Relaxed structures from a DFT study of the midpoint of the slip by 1/3[1-100] on (0001) in a random hcp Ru0.833Ir0.167 alloy

They can include metastable forms and reference structures, such as a clean host or a free molecule. Learned potentials proposed many of the starting structures, and made any amorphous part.

The alloy (Ir12Ru60), relaxed in r2SCAN with the slip held at 50% of its length:
72
Lattice="8.1324 -4.6952 0 0 9.3904 0 -0.6777 -0.3913 12.9434" pbc="T T T"
Ir 0.683 0.401 1.24
Ru 2.031 2.745 1.246
Ru 4.738 2.726 1.246
Ir 7.452 2.734 1.244
Ru 3.381 5.095 1.231
Ru 6.103 5.089 1.24
Ru 7.457 -1.951 1.254
Ru 4.746 -1.945 1.252
Ru 3.395 0.383 1.262
Ru 6.097 0.384 1.263
Ru 0.671 5.079 1.253
Ru 2.038 7.43 1.25
Ir 3.38 3.519 3.347
Ru 7.459 -3.516 3.368
Ru 3.387 -1.172 3.361
Ru 6.105 -1.174 3.357
Ru 2.029 1.173 3.361
Ru 4.747 1.161 3.352
Ru 7.456 1.165 3.362
Ru 0.67 3.523 3.363
Ru 6.108 3.523 3.358
Ru 2.021 5.875 3.351
Ir 4.752 5.878 3.351
Ru 0.681 8.214 3.37
Ru 7.452 -1.953 5.488
Ru 4.75 -1.947 5.497
Ru 0.674 0.387 5.487
Ru 3.386 0.381 5.476
Ru 6.111 0.381 5.482
Ru 2.017 2.735 5.494
Ir 4.754 2.735 5.494
Ru 7.464 2.739 5.491
Ru 0.667 5.086 5.491
Ir 3.378 5.098 5.513
Ru 6.114 5.093 5.501
Ru 2.026 7.435 5.485
Ru 7.445 -3.519 7.638
Ru 3.393 -1.179 7.633
Ru 6.108 -1.18 7.644
Ir 2.026 1.176 7.632
Ir 4.755 1.168 7.644
Ru 7.459 1.168 7.646
Ru 0.67 3.527 7.646
Ru 2.025 5.87 7.645
Ru 0.67 8.206 7.632
Ru 3.384 3.534 7.663
Ru 6.106 3.528 7.651
Ru 4.751 5.874 7.654
Ru 4.756 -1.963 9.768
Ru 7.452 -1.952 9.781
Ir 0.67 0.395 9.786
Ru 3.393 0.396 9.776
Ru 6.111 0.381 9.772
Ru 2.033 2.749 9.787
Ru 4.745 2.75 9.778
Ru 7.449 2.736 9.773
Ru 0.676 5.082 9.777
Ru 3.387 5.087 9.781
Ru 6.094 5.091 9.779
Ir 2.03 7.424 9.773
Ru 7.442 -3.513 11.887
Ir 3.395 -1.182 11.906
Ru 6.118 -1.179 11.88
Ru 2.029 1.191 11.902
Ir 4.752 1.18 11.891
Ru 7.462 1.166 11.871
Ru 0.679 3.527 11.881
Ru 3.387 3.533 11.882
Ru 6.093 3.527 11.872
Ru 2.026 5.851 11.896
Ru 4.752 5.864 11.884
Ru 0.659 8.206 11.898

The alloy (Ir12Ru60), relaxed in r2SCAN with the slip held at 50% of its length:
72
Lattice="8.1324 -4.6952 0 0 9.3904 0 0 -0.7825 12.9432" pbc="T T T"
Ru 6.764 -3.9 1.06
Ru 2.706 -1.584 1.097
Ru 5.437 -1.574 1.081
Ru 8.123 -1.557 1.065
Ir 1.355 0.803 1.084
Ru 4.06 0.781 1.099
Ru 6.797 0.769 1.083
Ru 2.713 3.146 1.057
Ru 5.417 3.14 1.075
Ru 1.355 5.462 1.07
Ru 4.066 5.472 1.055
Ir 0.001 7.823 1.086
Ru 6.78 -1.553 3.388
Ru 4.066 -1.545 3.389
Ru 0.006 0.779 3.392
Ru 2.702 0.765 3.393
Ru 5.431 0.769 3.378
Ru 1.348 3.127 3.384
Ir 4.047 3.121 3.354
Ru 6.803 3.121 3.384
Ru 0.002 5.468 3.391
Ru 2.693 5.496 3.364
Ir 5.432 5.497 3.357
Ru 1.352 7.819 3.398
Ru 5.426 -2.339 5.495
Ru 8.128 -2.348 5.486
Ru 1.348 -0.004 5.487
Ru 4.069 -0.006 5.483
Ru 6.786 -0.007 5.487
Ru 2.697 2.345 5.49
Ir 5.431 2.346 5.493
Ru 1.353 4.694 5.487
Ir 4.057 4.707 5.502
Ru 6.782 4.699 5.495
Ru 0.006 7.041 5.496
Ru 2.71 7.042 5.484
Ru 8.12 -3.909 7.613
Ru 4.072 -1.571 7.616
Ru 6.785 -1.57 7.621
Ir 2.702 0.785 7.619
Ir 5.434 0.777 7.639
Ru 1.347 3.136 7.619
Ru 4.061 3.142 7.644
Ru 6.785 3.138 7.635
Ru 0.007 5.471 7.619
Ru 2.706 5.476 7.626
Ru 5.428 5.484 7.632
Ru 1.348 7.815 7.607
Ru 5.433 -2.355 9.773
Ru 8.127 -2.342 9.777
Ir 1.343 0.007 9.778
Ru 4.074 0.003 9.774
Ru 6.793 -0.008 9.78
Ru 8.128 2.344 9.778
Ru 2.709 2.362 9.782
Ru 5.426 2.362 9.775
Ru 1.35 4.689 9.777
Ru 4.065 4.691 9.782
Ru 6.772 4.699 9.774
Ir 2.71 7.029 9.766
Ru 8.12 -3.906 11.904
Ir 4.068 -1.571 11.925
Ru 6.785 -1.57 11.911
Ru 2.712 0.793 11.91
Ir 5.43 0.789 11.915
Ru 1.351 3.134 11.904
Ru 4.064 3.136 11.903
Ru 6.772 3.136 11.903
Ru 0.005 5.47 11.904
Ru 2.707 5.469 11.921
Ru 5.425 5.473 11.907
Ru 1.355 7.819 11.909

The alloy (Ir12Ru60), relaxed in r2SCAN with the slip held at 50% of its length:
72
Lattice="8.1324 -4.6952 0 0 9.3904 0 0.6777 -0.3913 12.943" pbc="T T T"
Ru 6.774 -3.905 1.094
Ru 5.428 -1.563 1.098
Ru 8.13 -1.56 1.097
Ir 1.357 0.788 1.101
Ru 4.069 0.783 1.113
Ru 6.782 0.777 1.112
Ru 2.707 3.129 1.09
Ru 5.419 3.136 1.097
Ir 8.129 3.125 1.102
Ru 1.355 5.471 1.097
Ru 4.063 5.478 1.077
Ru 2.711 7.817 1.104
Ir 5.42 -3.115 3.207
Ru 8.139 -3.122 3.22
Ru 4.067 -0.777 3.207
Ru 6.781 -0.78 3.201
Ru 8.14 1.544 3.21
Ru 2.716 1.565 3.214
Ru 5.423 1.557 3.205
Ru 1.345 3.914 3.2
Ir 4.047 3.914 3.204
Ru 6.783 3.904 3.215
Ru 2.7 6.269 3.195
Ru 1.366 8.6 3.225
Ru 7.47 -4.297 5.523
Ru 6.112 -1.954 5.523
Ru 2.019 0.386 5.502
Ru 4.74 0.375 5.495
Ru 7.462 0.38 5.512
Ru 0.67 2.745 5.523
Ru 3.373 2.745 5.502
Ir 6.121 2.738 5.503
Ru 2.014 5.09 5.52
Ir 4.743 5.088 5.514
Ru 0.691 7.439 5.522
Ru 3.378 7.435 5.515
Ru 6.107 -3.518 7.631
Ru 4.749 -1.181 7.612
Ru 7.461 -1.177 7.626
Ru 0.67 1.178 7.615
Ir 3.382 1.178 7.612
Ir 6.106 1.169 7.634
Ru 2.03 3.527 7.619
Ru 4.74 3.527 7.639
Ru 7.46 3.53 7.636
Ru 0.679 5.862 7.625
Ru 3.383 5.865 7.618
Ru 2.027 8.211 7.607
Ru 6.111 -1.964 9.748
Ru 7.45 -4.301 9.756
Ir 2.023 0.399 9.763
Ru 4.751 0.392 9.762
Ru 7.469 0.383 9.76
Ru 0.673 2.745 9.756
Ru 3.388 2.755 9.762
Ru 6.102 2.753 9.761
Ru 2.029 5.082 9.753
Ru 4.742 5.081 9.754
Ru 0.671 7.429 9.752
Ir 3.387 7.419 9.75
Ir 4.748 -1.18 11.913
Ru 7.467 -1.178 11.912
Ru 0.664 1.18 11.907
Ru 3.388 1.187 11.908
Ir 6.107 1.182 11.909
Ru 2.032 3.525 11.908
Ru 4.739 3.53 11.908
Ru 7.449 3.528 11.901
Ru 0.684 5.858 11.906
Ru 3.387 5.857 11.915
Ru 6.105 5.864 11.906
Ru 2.025 8.209 11.908

The alloy (Ir12Ru60), relaxed in r2SCAN with the slip held at 50% of its length:
72
Lattice="8.1324 -4.6952 0 0 9.3904 0 -0.6777 0.3913 12.9431" pbc="T T T"
Ru 6.775 -3.906 1.085
Ru 5.427 -1.564 1.097
Ir 1.358 0.792 1.1
Ru 4.07 0.781 1.113
Ru 6.783 0.773 1.106
Ru -0.002 3.139 1.102
Ru 2.708 3.136 1.091
Ru 5.421 3.132 1.09
Ru 1.354 5.472 1.1
Ru 4.058 5.477 1.082
Ir -0.002 7.817 1.093
Ru 2.711 7.817 1.106
Ir 5.426 -3.119 3.224
Ru 4.064 -0.783 3.237
Ru 6.779 -0.781 3.233
Ru 0.003 1.569 3.242
Ru 2.713 1.566 3.236
Ru 5.425 1.552 3.218
Ru 1.354 3.913 3.237
Ir 4.059 3.912 3.217
Ru 6.786 3.914 3.227
Ru -0.002 6.252 3.232
Ru 2.701 6.265 3.228
Ru 1.354 8.604 3.241
Ru 6.8 -3.906 5.344
Ru 1.36 0.779 5.331
Ru 4.069 0.769 5.328
Ru 6.788 0.771 5.328
Ru -0.004 3.136 5.331
Ru 2.691 3.117 5.348
Ir 5.439 3.115 5.344
Ru 1.335 5.484 5.335
Ru 0.009 7.826 5.333
Ru 2.692 7.833 5.332
Ru 5.426 -1.549 5.356
Ir 4.055 5.492 5.376
Ru 7.441 -2.734 7.647
Ru 3.406 -0.402 7.623
Ir 2.022 1.971 7.63
Ir 4.748 1.955 7.639
Ru 2.031 6.641 7.64
Ru 0.666 8.986 7.625
Ru 4.751 -2.741 7.664
Ru 6.116 -0.402 7.654
Ru 7.462 1.944 7.652
Ru 0.671 4.317 7.655
Ru 3.382 4.326 7.663
Ru 6.096 4.312 7.654
Ru 4.755 -1.176 9.746
Ru 7.446 3.519 9.746
Ir 2.035 8.207 9.744
Ru 6.097 -3.517 9.756
Ru 7.454 -1.17 9.762
Ir 0.668 1.176 9.765
Ru 3.391 1.17 9.751
Ru 6.109 1.167 9.752
Ru 2.033 3.534 9.767
Ru 4.744 3.534 9.758
Ru 0.677 5.864 9.753
Ru 3.388 5.867 9.758
Ru 4.749 -2.743 11.886
Ru 7.443 -2.732 11.893
Ir 3.394 -0.398 11.902
Ru 6.113 -0.395 11.885
Ru 7.46 1.944 11.877
Ru 2.032 1.97 11.893
Ir 4.749 1.961 11.89
Ru 0.677 4.309 11.89
Ru 3.383 4.312 11.884
Ru 6.093 4.308 11.881
Ru 2.032 6.642 11.892
Ru 0.669 8.992 11.891

The alloy (Ir12Ru60), relaxed in r2SCAN with the slip held at 50% of its length:
72
Lattice="8.1324 -4.6952 0 0 9.3904 0 0 0.7825 12.9428" pbc="T T T"
Ru 5.425 -1.565 1.076
Ru 8.129 -1.557 1.075
Ir 1.356 0.792 1.084
Ru 4.07 0.782 1.096
Ru 6.785 0.774 1.083
Ru 2.705 3.134 1.072
Ru 5.422 3.134 1.076
Ru 1.355 5.471 1.073
Ru 4.059 5.477 1.062
Ru 6.774 5.484 1.067
Ir 0.001 7.82 1.083
Ru 2.712 7.816 1.083
Ru 4.065 -0.777 3.229
Ru 6.785 -0.778 3.23
Ru 0.002 1.569 3.243
Ru 2.707 1.562 3.234
Ru 5.427 1.552 3.219
Ru 1.349 3.914 3.236
Ir 4.057 3.907 3.21
Ru 6.785 3.911 3.231
Ru 0.003 6.249 3.236
Ru 2.697 6.268 3.227
Ir 5.429 6.274 3.218
Ru 1.356 8.604 3.245
Ru 4.067 0.776 5.347
Ru 5.427 -1.554 5.366
Ru 8.13 -1.564 5.363
Ru 1.348 0.778 5.353
Ru 6.788 0.775 5.353
Ru 2.7 3.125 5.369
Ir 5.428 3.127 5.364
Ru 1.349 5.477 5.368
Ir 4.059 5.488 5.381
Ru 6.784 5.482 5.374
Ru 0.005 7.822 5.365
Ru 2.707 7.828 5.356
Ru 8.123 -3.135 7.46
Ru 4.066 -0.793 7.452
Ru 6.785 -0.79 7.463
Ir 2.7 1.555 7.472
Ir 5.435 1.555 7.487
Ru 1.344 3.918 7.472
Ru 4.055 3.933 7.504
Ru 6.794 3.924 7.484
Ru 0.008 6.253 7.47
Ru 2.699 6.271 7.473
Ru 5.433 6.28 7.479
Ru 1.351 8.591 7.459
Ru 6.769 -3.13 9.78
Ir 2.704 -0.802 9.757
Ru 5.44 -0.796 9.765
Ru 8.125 -0.772 9.792
Ir 1.346 1.588 9.774
Ru 4.067 1.583 9.77
Ru 6.797 1.562 9.779
Ru 2.713 3.928 9.792
Ru 5.423 3.924 9.78
Ru 8.126 3.91 9.775
Ru 1.35 6.243 9.782
Ru 4.067 6.242 9.78
Ru 5.422 -2.351 11.879
Ru 8.12 -2.343 11.89
Ru 1.35 -0.004 11.887
Ir 4.07 -0.004 11.888
Ru 6.784 -0.003 11.885
Ru 2.712 2.359 11.893
Ir 5.428 2.352 11.89
Ru 1.352 4.697 11.894
Ru 4.063 4.7 11.887
Ru 6.775 4.699 11.882
Ru 0.007 7.036 11.879
Ru 2.711 7.033 11.888

The alloy (Ir12Ru60), relaxed in r2SCAN with the slip held at 50% of its length:
72
Lattice="8.1324 -4.6952 0 0 9.3904 0 0.6777 0.3913 12.9435" pbc="T T T"
Ru 5.429 -1.565 1.08
Ru 8.131 -1.557 1.076
Ir 1.357 0.789 1.077
Ru 4.065 0.783 1.093
Ru 6.781 0.774 1.083
Ru 2.707 3.13 1.07
Ru 5.418 3.131 1.071
Ir 8.13 3.124 1.077
Ru 1.354 5.476 1.077
Ru 4.062 5.477 1.06
Ru 6.776 5.483 1.066
Ru 2.714 7.822 1.084
Ru 8.136 -3.125 3.216
Ru 4.066 -0.778 3.211
Ru 6.784 -0.779 3.209
Ru 2.709 1.561 3.218
Ru 5.426 1.551 3.204
Ru 8.132 1.555 3.215
Ru 1.348 3.916 3.207
Ir 4.057 3.907 3.197
Ru 6.785 3.91 3.211
Ru 2.697 6.269 3.199
Ir 5.43 6.273 3.205
Ru 1.358 8.604 3.225
Ru 1.351 0.779 5.35
Ru 4.065 0.773 5.348
Ru 5.426 -1.554 5.372
Ru 8.127 -1.562 5.364
Ru 6.788 0.773 5.357
Ru 2.695 3.126 5.36
Ir 5.433 3.126 5.359
Ru 8.144 3.129 5.361
Ru 1.346 5.475 5.365
Ir 4.057 5.489 5.372
Ru 6.79 5.486 5.371
Ru 2.704 7.826 5.361
Ru 8.127 -3.126 7.486
Ru 4.066 -0.787 7.487
Ru 6.782 -0.786 7.498
Ir 2.705 1.567 7.492
Ir 5.43 1.561 7.503
Ru 8.136 1.561 7.496
Ru 1.347 3.915 7.493
Ru 4.062 3.922 7.516
Ru 6.786 3.919 7.5
Ru 2.707 6.256 7.492
Ru 5.427 6.264 7.503
Ru 1.351 8.604 7.479
Ru 5.426 -1.569 9.597
Ru 8.122 -1.563 9.601
Ir 1.344 0.788 9.623
Ru 4.086 0.777 9.62
Ru 6.798 0.775 9.601
Ru 8.125 3.13 9.59
Ru 2.708 3.156 9.618
Ru 5.427 3.152 9.606
Ru 1.35 5.466 9.595
Ru 4.068 5.473 9.605
Ru 6.77 5.478 9.594
Ir 2.704 7.807 9.609
Ru 6.106 -2.744 11.909
Ru 2.031 -0.407 11.904
Ir 4.751 -0.396 11.909
Ru 7.47 -0.397 11.915
Ru 0.667 1.972 11.912
Ru 3.381 1.964 11.901
Ir 6.101 1.963 11.903
Ru 2.037 4.313 11.919
Ru 4.738 4.308 11.909
Ru 7.44 4.316 11.907
Ru 0.684 6.631 11.908
Ru 3.389 6.647 11.922

The alloy (Ir12Ru60), relaxed in r2SCAN with the slip held at 50% of its length:
72
Lattice="8.1323 -4.6952 0 0 9.3903 0 -0.6777 -0.3913 12.9433" pbc="T T T"
Ru 4.767 -1.964 1.238
Ru 3.389 0.411 1.232
Ru 4.749 2.748 1.24
Ir 3.387 5.068 1.24
Ru 6.109 5.089 1.249
Ir 2.012 7.436 1.232
Ru 7.459 -1.955 1.266
Ru 0.668 0.397 1.259
Ru 6.12 0.392 1.255
Ru 2.019 2.731 1.256
Ru 7.445 2.745 1.257
Ru 0.668 5.075 1.262
Ru 7.457 -3.523 3.356
Ir 3.389 -1.175 3.354
Ru 6.112 -1.176 3.351
Ru 2.024 1.181 3.358
Ir 4.749 1.184 3.355
Ru 7.456 1.173 3.361
Ru 0.675 3.519 3.364
Ru 3.389 3.516 3.364
Ru 6.102 3.524 3.358
Ru 2.025 5.859 3.366
Ru 4.755 5.86 3.352
Ru 0.662 8.225 3.362
Ir 4.76 -1.959 5.502
Ru 7.459 -1.955 5.489
Ru 0.669 0.399 5.492
Ru 3.387 0.402 5.507
Ru 6.11 0.397 5.497
Ru 2.025 2.733 5.483
Ru 4.753 2.741 5.49
Ru 7.446 2.743 5.491
Ru 0.668 5.078 5.487
Ru 3.393 5.074 5.479
Ru 6.105 5.084 5.488
Ir 2.018 7.435 5.5
Ru 7.452 -3.522 7.64
Ru 6.107 -1.173 7.649
Ru 2.032 1.171 7.628
Ru 4.752 1.175 7.645
Ru 7.444 1.172 7.648
Ru 0.663 3.519 7.637
Ir 3.399 3.519 7.631
Ru 6.105 3.52 7.645
Ru 0.665 8.217 7.645
Ru 3.395 -1.165 7.656
Ir 2.026 5.87 7.653
Ru 4.756 5.868 7.653
Ru 4.75 -1.961 9.766
Ru 7.451 -1.957 9.771
Ir 0.669 0.389 9.779
Ru 3.395 0.394 9.768
Ru 6.1 0.397 9.769
Ir 2.033 2.74 9.782
Ru 4.754 2.734 9.783
Ru 7.45 2.74 9.782
Ru 0.67 5.089 9.787
Ru 3.396 5.087 9.785
Ru 6.096 5.085 9.776
Ru 2.028 7.437 9.781
Ru 7.442 -3.526 11.899
Ir 3.391 -1.171 11.891
Ir 6.111 -1.173 11.897
Ru 2.034 1.172 11.906
Ru 4.752 1.186 11.881
Ru 7.454 1.179 11.876
Ru 0.673 3.531 11.886
Ru 3.399 3.524 11.887
Ru 6.097 3.516 11.876
Ru 2.03 5.868 11.878
Ru 4.745 5.858 11.881
Ru 0.667 8.205 11.891

The alloy (Ir12Ru60), relaxed in r2SCAN with the slip held at 50% of its length:
72
Lattice="8.1323 -4.6952 0 0 9.3903 0 0 -0.7825 12.9434" pbc="T T T"
Ru 6.787 -3.919 1.073
Ir 2.693 -1.555 1.088
Ru 5.435 -1.567 1.091
Ru 1.345 0.793 1.069
Ru 4.065 0.805 1.068
Ru 6.782 0.798 1.071
Ru 0.012 3.125 1.081
Ru 2.705 3.12 1.076
Ru 5.429 3.123 1.066
Ru 8.124 3.132 1.071
Ru 1.347 5.47 1.075
Ir 4.069 5.459 1.086
Ir 4.065 -1.565 3.364
Ru 6.802 -1.57 3.374
Ru 0.004 0.779 3.39
Ru 2.698 0.802 3.38
Ir 5.429 0.798 3.371
Ru 1.351 3.126 3.388
Ru 4.066 3.138 3.384
Ru 6.78 3.139 3.388
Ru 0.002 5.471 3.384
Ru 2.701 5.456 3.383
Ru 5.433 5.46 3.387
Ru 1.332 7.828 3.375
Ir 5.437 -2.347 5.5
Ru 1.35 0.003 5.485
Ru 4.063 0.01 5.5
Ru 6.784 0.002 5.498
Ru 0.003 2.348 5.493
Ru 2.707 2.344 5.479
Ru 8.124 2.348 5.489
Ru 5.428 2.351 5.489
Ru 1.346 4.687 5.484
Ru 4.07 4.687 5.482
Ru 6.784 4.692 5.492
Ir 2.696 7.045 5.495
Ru 8.131 -3.913 7.614
Ru 4.07 -1.556 7.639
Ru 6.785 -1.563 7.63
Ru 2.712 0.78 7.61
Ru 5.427 0.786 7.623
Ru 8.121 0.781 7.624
Ru 1.342 3.127 7.613
Ir 4.077 3.127 7.618
Ru 6.783 3.129 7.62
Ir 2.702 5.477 7.638
Ru 5.434 5.475 7.638
Ru 1.342 7.826 7.622
Ru 5.429 -2.35 9.763
Ru 8.128 -2.344 9.772
Ir 1.346 -0.005 9.769
Ru 4.075 0.002 9.766
Ru 6.781 0.009 9.765
Ir 2.71 2.35 9.782
Ru 5.434 2.343 9.788
Ru 8.125 2.347 9.781
Ru 1.347 4.698 9.786
Ru 4.073 4.695 9.789
Ru 6.771 4.693 9.781
Ru 2.705 7.041 9.776
Ru 8.13 -3.917 11.917
Ir 4.068 -1.564 11.897
Ir 6.785 -1.564 11.91
Ru 2.708 0.787 11.921
Ru 5.426 0.792 11.905
Ru 1.353 3.132 11.917
Ru 4.073 3.128 11.917
Ru 6.778 3.127 11.909
Ru 0 5.483 11.907
Ru 2.703 5.472 11.902
Ru 5.429 5.474 11.908
Ru 1.341 7.822 11.908

The alloy (Ir12Ru60), relaxed in r2SCAN with the slip held at 50% of its length:
72
Lattice="8.1323 -4.6952 0 0 9.3903 0 0.6777 -0.3913 12.9435" pbc="T T T"
Ru 6.782 -3.915 1.105
Ru 5.432 -1.564 1.108
Ru 8.137 -1.568 1.107
Ru 1.349 0.783 1.097
Ru 4.066 0.797 1.088
Ru 6.784 0.789 1.104
Ru 2.708 3.129 1.094
Ru 5.427 3.135 1.091
Ru 8.126 3.13 1.097
Ru 1.348 5.472 1.099
Ir 4.071 5.469 1.101
Ir 2.697 7.822 1.092
Ru 5.45 -3.133 3.215
Ru 8.143 -3.134 3.196
Ir 4.053 -0.768 3.223
Ru 6.794 -0.793 3.207
Ru 2.696 1.587 3.197
Ir 5.424 1.579 3.217
Ru 8.139 1.559 3.206
Ru 1.352 3.907 3.197
Ru 4.06 3.906 3.213
Ru 6.783 3.911 3.204
Ru 2.7 6.243 3.216
Ru 1.333 8.607 3.209
Ir 6.124 -1.961 5.513
Ir 3.383 -1.949 5.5
Ru 2.02 0.405 5.511
Ru 4.752 0.393 5.522
Ru 7.461 0.398 5.523
Ru 0.685 2.742 5.524
Ru 3.376 2.726 5.505
Ru 6.111 2.738 5.519
Ru 2.009 5.077 5.5
Ru 4.753 5.081 5.496
Ru 7.46 5.082 5.525
Ru 0.66 7.441 5.519
Ru 6.105 -3.523 7.639
Ru 4.75 -1.17 7.637
Ru 7.46 -1.167 7.633
Ru 0.675 1.174 7.614
Ru 3.39 1.168 7.605
Ru 6.108 1.176 7.629
Ru 2.023 3.519 7.611
Ir 4.752 3.52 7.617
Ru 7.46 3.521 7.623
Ru 0.669 5.869 7.624
Ir 3.38 5.868 7.627
Ru 2.023 8.216 7.616
Ru 6.107 -1.958 9.748
Ru 4.753 0.392 9.746
Ru 7.459 0.399 9.747
Ru 0.673 2.743 9.746
Ir 2.024 0.386 9.753
Ir 3.387 2.739 9.766
Ru 6.112 2.735 9.766
Ru 2.022 5.09 9.761
Ru 4.751 5.086 9.774
Ru 7.45 5.085 9.757
Ru 0.671 7.435 9.756
Ru 3.382 7.433 9.757
Ru 6.11 -3.528 11.904
Ir 4.742 -1.169 11.895
Ir 7.465 -1.173 11.909
Ru 0.677 1.168 11.92
Ru 3.385 1.18 11.919
Ru 6.105 1.186 11.909
Ru 2.029 3.522 11.917
Ru 4.751 3.521 11.911
Ru 7.457 3.517 11.911
Ru 0.675 5.87 11.909
Ru 3.381 5.861 11.891
Ru 2.018 8.214 11.906

The alloy (Ir12Ru60), relaxed in r2SCAN with the slip held at 50% of its length:
72
Lattice="8.1323 -4.6952 0 0 9.3903 0 -0.6777 0.3913 12.943" pbc="T T T"
Ru 6.783 -3.917 1.097
Ru 5.439 -1.57 1.096
Ru 1.345 0.788 1.104
Ru 4.064 0.799 1.088
Ru 6.788 0.79 1.097
Ru 0.006 3.129 1.103
Ru 2.704 3.126 1.101
Ru 5.427 3.131 1.093
Ru 1.347 5.472 1.103
Ir 4.071 5.465 1.094
Ru -0.008 7.829 1.101
Ir 2.695 7.826 1.093
Ir 4.067 -0.775 3.231
Ru 6.794 -0.783 3.223
Ru 0.001 1.565 3.225
Ru 2.702 1.57 3.235
Ir 5.424 1.573 3.233
Ru 1.351 3.908 3.231
Ru 4.065 3.91 3.234
Ru 6.779 3.913 3.233
Ru 2.706 6.249 3.234
Ru 0.003 6.257 3.234
Ru 5.433 6.25 3.225
Ru 1.338 8.614 3.235
Ru 1.335 0.796 5.336
Ru 6.792 0.784 5.349
Ru 0.009 3.129 5.327
Ru 2.701 3.131 5.324
Ru 5.427 3.138 5.345
Ru 1.353 5.468 5.328
Ru 4.075 5.453 5.328
Ru 6.783 5.47 5.328
Ru -0.011 7.837 5.334
Ir 5.445 -1.573 5.357
Ru 4.054 0.804 5.371
Ir 2.698 7.819 5.36
Ru 7.45 -2.74 7.643
Ru 2.042 1.946 7.62
Ru 0.657 4.306 7.641
Ir 3.399 4.304 7.622
Ru 6.108 4.297 7.649
Ir 2.019 6.665 7.648
Ru 0.664 8.995 7.642
Ru 4.755 -2.735 7.655
Ru 3.396 -0.387 7.655
Ru 6.099 -0.388 7.658
Ru 4.762 1.951 7.652
Ru 7.444 1.957 7.658
Ru 4.748 -1.177 9.747
Ru 7.451 -1.171 9.745
Ru 3.396 1.177 9.744
Ir 0.673 1.17 9.752
Ru 6.103 1.181 9.75
Ir 2.033 3.52 9.763
Ru 4.754 3.52 9.76
Ru 7.452 3.522 9.759
Ru 0.667 5.868 9.767
Ru 3.392 5.867 9.764
Ru 6.093 5.868 9.751
Ru 2.029 8.218 9.759
Ru 7.451 -2.745 11.896
Ir 3.388 -0.386 11.881
Ir 6.11 -0.391 11.889
Ru 2.033 1.963 11.904
Ru 4.75 1.969 11.886
Ru 7.453 1.961 11.889
Ru 0.674 4.305 11.899
Ru 3.395 4.302 11.889
Ru 6.101 4.301 11.883
Ru 2.024 6.644 11.88
Ru 4.751 6.64 11.878
Ru 0.664 8.998 11.889

The alloy (Ir12Ru60), relaxed in r2SCAN with the slip held at 50% of its length:
72
Lattice="8.1323 -4.6952 0 0 9.3903 0 0 0.7825 12.9428" pbc="T T T"
Ru 5.439 -1.569 1.083
Ru 1.347 0.789 1.078
Ru 4.063 0.8 1.075
Ru 6.785 0.791 1.079
Ru 0.008 3.128 1.084
Ru 2.704 3.125 1.077
Ru 5.428 3.131 1.068
Ru 8.125 3.133 1.073
Ru 1.347 5.47 1.08
Ir 4.072 5.465 1.078
Ru 6.784 5.474 1.077
Ir 2.692 7.825 1.077
Ir 4.065 -0.78 3.219
Ru 6.796 -0.786 3.227
Ru 0.002 1.563 3.23
Ru 2.7 1.578 3.232
Ir 5.428 1.578 3.225
Ru 1.351 3.908 3.232
Ru 4.063 3.913 3.236
Ru 6.783 3.914 3.234
Ru 2.702 6.245 3.23
Ru 5.435 6.248 3.226
Ru 0.002 6.257 3.233
Ru 1.334 8.615 3.234
Ru 2.703 3.127 5.35
Ir 5.432 -1.566 5.371
Ru 1.347 0.788 5.359
Ru 4.066 0.793 5.376
Ru 6.785 0.787 5.37
Ru 0.005 3.129 5.363
Ru 5.431 3.134 5.364
Ru 8.126 3.132 5.365
Ru 1.347 5.466 5.358
Ru 4.072 5.47 5.352
Ru 6.78 5.473 5.362
Ir 2.698 7.828 5.369
Ru 4.072 -0.757 7.499
Ru 6.788 -0.778 7.476
Ru 0.007 1.558 7.456
Ru 2.703 1.56 7.452
Ru 5.43 1.568 7.466
Ru 8.116 1.559 7.469
Ru 1.343 3.901 7.462
Ir 4.073 3.899 7.472
Ru 6.785 3.911 7.469
Ir 2.703 6.262 7.494
Ru 5.437 6.259 7.483
Ru 1.336 8.62 7.479
Ru 6.77 -3.135 9.781
Ru 2.696 -0.799 9.765
Ru 5.429 -0.793 9.76
Ru 8.128 -0.775 9.768
Ir 1.345 1.563 9.768
Ru 4.075 1.563 9.762
Ru 6.784 1.578 9.777
Ir 2.714 3.922 9.783
Ru 5.43 3.917 9.789
Ru 8.13 3.905 9.786
Ru 1.351 6.271 9.797
Ru 4.073 6.262 9.791
Ru 5.431 -2.354 11.877
Ru 8.131 -2.35 11.896
Ru 1.344 -0.002 11.885
Ir 4.063 0.002 11.873
Ir 6.787 -0.001 11.89
Ru 2.712 2.353 11.899
Ru 5.423 2.357 11.884
Ru 8.128 2.352 11.89
Ru 1.349 4.696 11.897
Ru 4.074 4.693 11.891
Ru 6.779 4.694 11.887
Ru 2.704 7.036 11.879
